Relaxed structures: I4/mmm Sr2ZnN2(001) on I-4 Cu2ZnSnS4(001)

4 cells of Sr2ZnN2(001) on 2 of Cu2ZnSnS4(001), with [100] along [110]; the film is strained by −0.7% and −0.7% in the plane and +0.5% along its normal. The learned potential PET-MAD placed the film on the substrate, for up to three pairs of terminations. DFT then relaxed up to 6 Å on each side of the interface, with the rest of the substrate held and the rest of the film rigid, and the same atoms of each slab alone.

The interface (20 Cu, 32 N, 40 S, 10 Sn, 32 Sr and 26 Zn atoms), relaxed in r2SCAN+rVV10:
160
Lattice="5.3958 5.3958 0 -5.3958 5.3958 0 0 0 64.8" pbc="T T F"
Cu 2.668 2.717 6.771
Zn 0.033 10.752 6.943
S -1.291 3.991 7.331
S 1.276 6.786 7.326
S 1.306 1.464 7.726
S -1.312 9.31 7.722
Cu -0.228 2.874 8.943
Sn -2.445 5.202 8.918
Sn 2.458 5.595 8.909
Cu 0.237 7.917 8.94
S -1.304 1.371 10.314
S 1.247 4.002 10.312
S -1.238 6.794 10.318
S 1.303 9.428 10.31
Zn -2.701 2.701 11.621
Zn 2.698 2.699 11.592
Cu 0.001 5.392 11.635
Cu 5.391 5.397 11.604
S -1.393 4.125 12.911
S 4.003 4.125 12.911
S -4.003 6.666 12.911
S 1.393 6.666 12.911
Sn 0 2.698 14.303
Cu -2.698 5.396 14.303
Cu 2.698 5.396 14.303
Sn 0 8.094 14.303
S -3.968 4.091 15.696
S 1.427 4.091 15.696
S -1.427 6.701 15.696
S 3.968 6.701 15.696
Zn 0 0 16.996
Cu -2.698 2.698 16.996
Cu 2.698 2.698 16.996
Zn 0 5.396 16.996
S 1.305 1.427 18.296
S -1.305 3.968 18.296
S 1.305 6.823 18.296
S -1.305 9.364 18.296
Cu 0 2.698 19.688
Sn -2.698 5.396 19.688
Sn 2.698 5.396 19.688
Cu 0 8.094 19.688
S -1.27 1.393 21.08
S 1.27 4.003 21.08
S -1.27 6.789 21.08
S 1.27 9.399 21.08
Cu 0 0 22.38
Zn -2.698 2.698 22.38
Zn 2.698 2.698 22.38
Cu 0 5.396 22.38
S -1.393 4.125 23.68
S 4.003 4.125 23.68
S -4.003 6.666 23.68
S 1.393 6.666 23.68
Sn 0 2.698 25.072
Cu -2.698 5.396 25.072
Cu 2.698 5.396 25.072
Sn 0 8.094 25.072
S -3.968 4.091 26.465
S 1.427 4.091 26.465
S -1.427 6.701 26.465
S 3.968 6.701 26.465
Cu 2.696 2.696 27.764
Zn -0.002 5.394 27.761
Zn 5.394 5.394 27.768
Cu 2.695 8.092 27.762
S 1.28 1.455 29.065
S -1.282 3.935 29.061
S 1.281 6.849 29.062
S -1.28 9.329 29.064
Sn 2.651 5.347 30.389
Sn -2.656 5.431 30.39
Cu 0.003 2.716 30.531
Cu -0.009 8.063 30.531
S -1.279 1.283 31.824
S 1.274 9.493 31.825
S 1.357 3.981 31.888
S -1.359 6.794 31.886
Zn 2.684 8.074 32.906
Cu -0.012 5.376 32.998
Sr 0.119 2.577 34.524
Sr 2.764 5.236 34.501
Sr -2.798 5.508 34.496
Sr -0.153 8.164 34.526
N 2.673 8.066 34.77
N -0.027 5.368 34.888
N -2.717 8.069 35.03
N -0.019 10.767 35.025
Zn 2.68 8.058 36.601
Zn -0.018 5.358 36.698
Zn -2.715 8.058 36.825
Zn -0.016 10.756 36.819
N 2.682 8.051 38.412
N -0.015 5.354 38.52
N -2.713 8.052 38.637
N -0.015 10.75 38.636
Sr -0.01 2.653 38.746
Sr 2.685 5.348 38.741
Sr -2.717 5.361 38.742
Sr -0.022 8.056 38.746
Sr -0.016 5.354 41.098
Sr -2.714 8.052 41.098
Sr 2.682 8.052 41.098
Sr -0.016 10.75 41.098
N -0.015 2.655 41.302
N -2.713 5.353 41.302
N 2.683 5.353 41.302
N -0.015 8.05 41.302
Zn -0.016 2.656 43.13
Zn -2.714 5.354 43.13
Zn 2.682 5.354 43.13
Zn -0.016 8.052 43.13
N -0.015 2.656 44.958
N -2.712 5.354 44.958
N 2.683 5.354 44.958
N -0.015 8.052 44.958
Sr -0.015 5.355 45.161
Sr -2.713 8.053 45.161
Sr 2.683 8.053 45.161
Sr -0.015 10.751 45.161
Sr -0.016 2.656 47.519
Sr -2.714 5.354 47.519
Sr 2.682 5.354 47.519
Sr -0.016 8.052 47.519
N -0.015 5.353 47.723
N -2.713 8.051 47.723
N 2.683 8.05 47.723
N -0.015 10.748 47.723
Zn -0.016 5.354 49.551
Zn -2.714 8.052 49.551
Zn 2.682 8.052 49.551
Zn -0.016 10.749 49.551
N -0.015 5.354 51.379
N -2.712 8.052 51.379
N 2.683 8.052 51.379
N -0.015 10.75 51.379
Sr -0.015 2.657 51.582
Sr -2.713 5.355 51.582
Sr 2.683 5.355 51.582
Sr -0.015 8.053 51.582
Sr -0.019 5.354 53.935
Sr -2.717 8.051 53.935
Sr 2.679 8.051 53.935
Sr -0.019 10.749 53.935
N -0.016 2.654 54.121
N -2.714 5.352 54.121
N 2.682 5.352 54.121
N -0.016 8.05 54.121
Zn -0.014 2.657 55.945
Zn -2.712 5.355 55.945
Zn 2.684 5.355 55.945
Zn -0.014 8.053 55.945
N -0.011 2.658 57.766
N -2.708 5.356 57.766
N 2.687 5.356 57.766
N -0.011 8.054 57.766
Sr -0.009 5.358 58.064
Sr -2.707 8.056 58.064
Sr 2.689 8.056 58.064
Sr -0.009 10.754 58.064

The strained slab of I4/mmm Sr2ZnN2(001) alone (32 N, 32 Sr and 16 Zn atoms), relaxed in r2SCAN+rVV10:
80
Lattice="5.3958 5.3958 0 -5.3958 5.3958 0 0 0 38.4" pbc="T T F"
Sr -0.327 4.94 7.52
Sr -3.025 7.638 7.52
Sr 2.371 7.638 7.52
Sr -0.327 10.336 7.52
N -0.328 2.242 7.76
N -3.026 4.94 7.76
N 2.37 4.94 7.76
N -0.328 7.638 7.76
Zn -0.328 2.241 9.585
Zn -3.026 4.939 9.585
Zn 2.37 4.939 9.585
Zn -0.328 7.637 9.585
N -0.328 2.24 11.406
N -3.026 4.938 11.406
N 2.37 4.938 11.406
N -0.328 7.636 11.406
Sr -0.328 4.939 11.616
Sr -3.026 7.636 11.616
Sr 2.37 7.636 11.616
Sr -0.328 10.334 11.616
Sr -0.328 2.241 13.956
Sr -3.026 4.939 13.956
Sr 2.37 4.939 13.956
Sr -0.328 7.637 13.956
N -0.328 4.938 14.161
N -3.025 7.636 14.161
N 2.37 7.636 14.161
N -0.327 10.334 14.161
Zn -0.328 4.939 15.988
Zn -3.026 7.637 15.988
Zn 2.37 7.637 15.988
Zn -0.328 10.335 15.988
N -0.327 4.939 17.816
N -3.025 7.637 17.816
N 2.371 7.637 17.816
N -0.327 10.335 17.816
Sr -0.327 2.242 18.019
Sr -3.025 4.94 18.019
Sr 2.371 4.94 18.019
Sr -0.327 7.638 18.019
Sr -0.328 4.939 20.378
Sr -3.026 7.637 20.378
Sr 2.37 7.637 20.378
Sr -0.328 10.335 20.378
N -0.328 2.24 20.582
N -3.025 4.938 20.582
N 2.37 4.938 20.582
N -0.327 7.636 20.582
Zn -0.328 2.241 22.409
Zn -3.026 4.939 22.409
Zn 2.37 4.939 22.409
Zn -0.328 7.637 22.409
N -0.327 2.242 24.237
N -3.025 4.94 24.237
N 2.371 4.939 24.237
N -0.327 7.637 24.237
Sr -0.327 4.94 24.44
Sr -3.025 7.638 24.44
Sr 2.371 7.638 24.44
Sr -0.327 10.336 24.44
Sr -0.332 2.241 26.793
Sr -3.03 4.939 26.793
Sr 2.366 4.939 26.793
Sr -0.332 7.637 26.793
N -0.329 4.937 26.98
N -3.027 7.635 26.98
N 2.369 7.635 26.98
N -0.329 10.332 26.98
Zn -0.326 4.94 28.803
Zn -3.024 7.638 28.803
Zn 2.372 7.638 28.803
Zn -0.326 10.336 28.803
N -0.323 4.941 30.624
N -3.021 7.639 30.624
N 2.375 7.639 30.624
N -0.323 10.337 30.624
Sr -0.322 2.245 30.922
Sr -3.019 4.943 30.922
Sr 2.376 4.943 30.922
Sr -0.322 7.641 30.922

The interface (20 Cu, 32 N, 40 S, 10 Sn, 32 Sr and 26 Zn atoms), relaxed in r2SCAN+rVV10:
160
Lattice="5.3958 5.3958 0 -5.3958 5.3958 0 0 0 64.8" pbc="T T F"
Sn -2.011 4.812 6.63
Cu -0.123 2.827 7.55
S 1.45 4.235 7.748
S 3.944 6.588 7.75
S -1.204 6.821 7.832
S -4.053 4.078 7.85
Zn 2.673 2.724 8.921
Cu 0.039 0.102 9.021
Zn 2.616 7.963 9.005
Cu -0.026 5.345 9.083
S -1.45 4.073 10.436
S 4.023 4.155 10.366
S -3.949 6.685 10.421
S 1.371 6.588 10.455
Sn -0.009 8.102 11.746
Sn 0.007 2.693 11.763
Cu -2.689 5.389 11.805
Cu 2.738 5.356 11.798
S -3.968 4.091 13.196
S 1.427 4.091 13.196
S -1.427 6.701 13.196
S 3.968 6.701 13.196
Zn 0 0 14.496
Cu -2.698 2.698 14.496
Cu 2.698 2.698 14.496
Zn 0 5.396 14.496
S 1.305 1.427 15.796
S -1.305 3.968 15.796
S 1.305 6.823 15.796
S -1.305 9.364 15.796
Cu 0 2.698 17.189
Sn -2.698 5.396 17.189
Sn 2.698 5.396 17.189
Cu 0 8.094 17.189
S -1.27 1.393 18.581
S 1.27 4.003 18.581
S -1.27 6.789 18.581
S 1.27 9.399 18.581
Cu 0 0 19.881
Zn -2.698 2.698 19.881
Zn 2.698 2.698 19.881
Cu 0 5.396 19.881
S -1.393 4.125 21.181
S 4.003 4.125 21.181
S -4.003 6.666 21.181
S 1.393 6.666 21.181
Sn 0 2.698 22.573
Cu -2.698 5.396 22.573
Cu 2.698 5.396 22.573
Sn 0 8.094 22.573
S -3.968 4.091 23.965
S 1.427 4.091 23.965
S -1.427 6.701 23.965
S 3.968 6.701 23.965
Zn 0 0 25.265
Cu -2.698 2.698 25.265
Cu 2.698 2.698 25.265
Zn 0 5.396 25.265
S 1.305 1.427 26.565
S -1.305 3.968 26.565
S 1.305 6.823 26.565
S -1.305 9.364 26.565
Cu -0.014 8.077 27.942
Cu 0.02 2.719 27.956
Sn -2.666 5.428 27.978
Sn 2.713 5.406 27.956
S -1.314 1.47 29.334
S 1.13 9.523 29.288
S 1.328 3.985 29.353
S -1.16 6.748 29.388
Zn 2.459 8.164 30.526
Zn -2.512 8.222 30.646
Cu 5.214 5.444 30.823
Cu 0.305 5.516 30.783
S -1.342 4.157 31.784
S -3.856 6.652 31.862
S 1.605 6.798 32.116
S -1.157 9.253 32.094
Sn -0.756 1.917 32.726
Cu -2.91 5.043 33.14
Sr -0.149 5.138 34.44
Sr -2.902 7.817 34.48
N -0.342 2.284 34.717
Sr -0.426 10.108 34.726
Sr 2.142 7.616 34.831
N -3.131 4.898 35
N 2.314 4.926 35.197
N -0.405 7.586 35.207
Zn -0.377 2.215 36.591
Zn -3.032 4.973 36.808
Zn 2.324 4.92 36.98
Zn -0.408 7.584 36.988
N -0.364 2.225 38.407
N -3.048 4.939 38.636
Sr -0.358 4.931 38.845
N 2.341 4.93 38.791
N -0.36 7.626 38.792
Sr -3.056 7.63 38.851
Sr 2.33 7.629 38.867
Sr -0.358 10.316 38.856
Sr -0.359 2.232 41.223
Sr -3.057 4.93 41.223
Sr 2.338 4.93 41.223
Sr -0.359 7.628 41.223
N -0.359 4.928 41.427
N -3.057 7.626 41.427
N 2.339 7.626 41.427
N -0.359 10.324 41.427
Zn -0.36 4.929 43.255
Zn -3.058 7.627 43.255
Zn 2.338 7.627 43.255
Zn -0.36 10.325 43.255
N -0.358 4.93 45.082
N -3.056 7.628 45.082
N 2.34 7.628 45.082
N -0.358 10.326 45.082
Sr -0.359 2.233 45.286
Sr -3.057 4.931 45.286
Sr 2.339 4.931 45.286
Sr -0.359 7.628 45.286
Sr -0.36 4.93 47.644
Sr -3.057 7.628 47.644
Sr 2.338 7.628 47.644
Sr -0.359 10.325 47.644
N -0.359 2.231 47.848
N -3.057 4.928 47.848
N 2.339 4.928 47.848
N -0.359 7.626 47.848
Zn -0.36 2.232 49.676
Zn -3.058 4.929 49.676
Zn 2.338 4.929 49.676
Zn -0.36 7.627 49.676
N -0.358 2.232 51.504
N -3.056 4.93 51.504
N 2.34 4.93 51.504
N -0.358 7.628 51.504
Sr -0.359 4.931 51.707
Sr -3.057 7.628 51.707
Sr 2.339 7.628 51.707
Sr -0.359 10.326 51.707
Sr -0.363 2.231 54.059
Sr -3.061 4.929 54.059
Sr 2.335 4.929 54.059
Sr -0.363 7.627 54.059
N -0.36 4.927 54.246
N -3.058 7.625 54.246
N 2.338 7.625 54.246
N -0.36 10.323 54.246
Zn -0.358 4.931 56.07
Zn -3.055 7.629 56.07
Zn 2.34 7.628 56.07
Zn -0.357 10.326 56.07
N -0.354 4.932 57.89
N -3.052 7.63 57.89
N 2.344 7.63 57.89
N -0.354 10.328 57.89
Sr -0.353 2.236 58.189
Sr -3.051 4.934 58.189
Sr 2.345 4.934 58.189
Sr -0.353 7.632 58.189
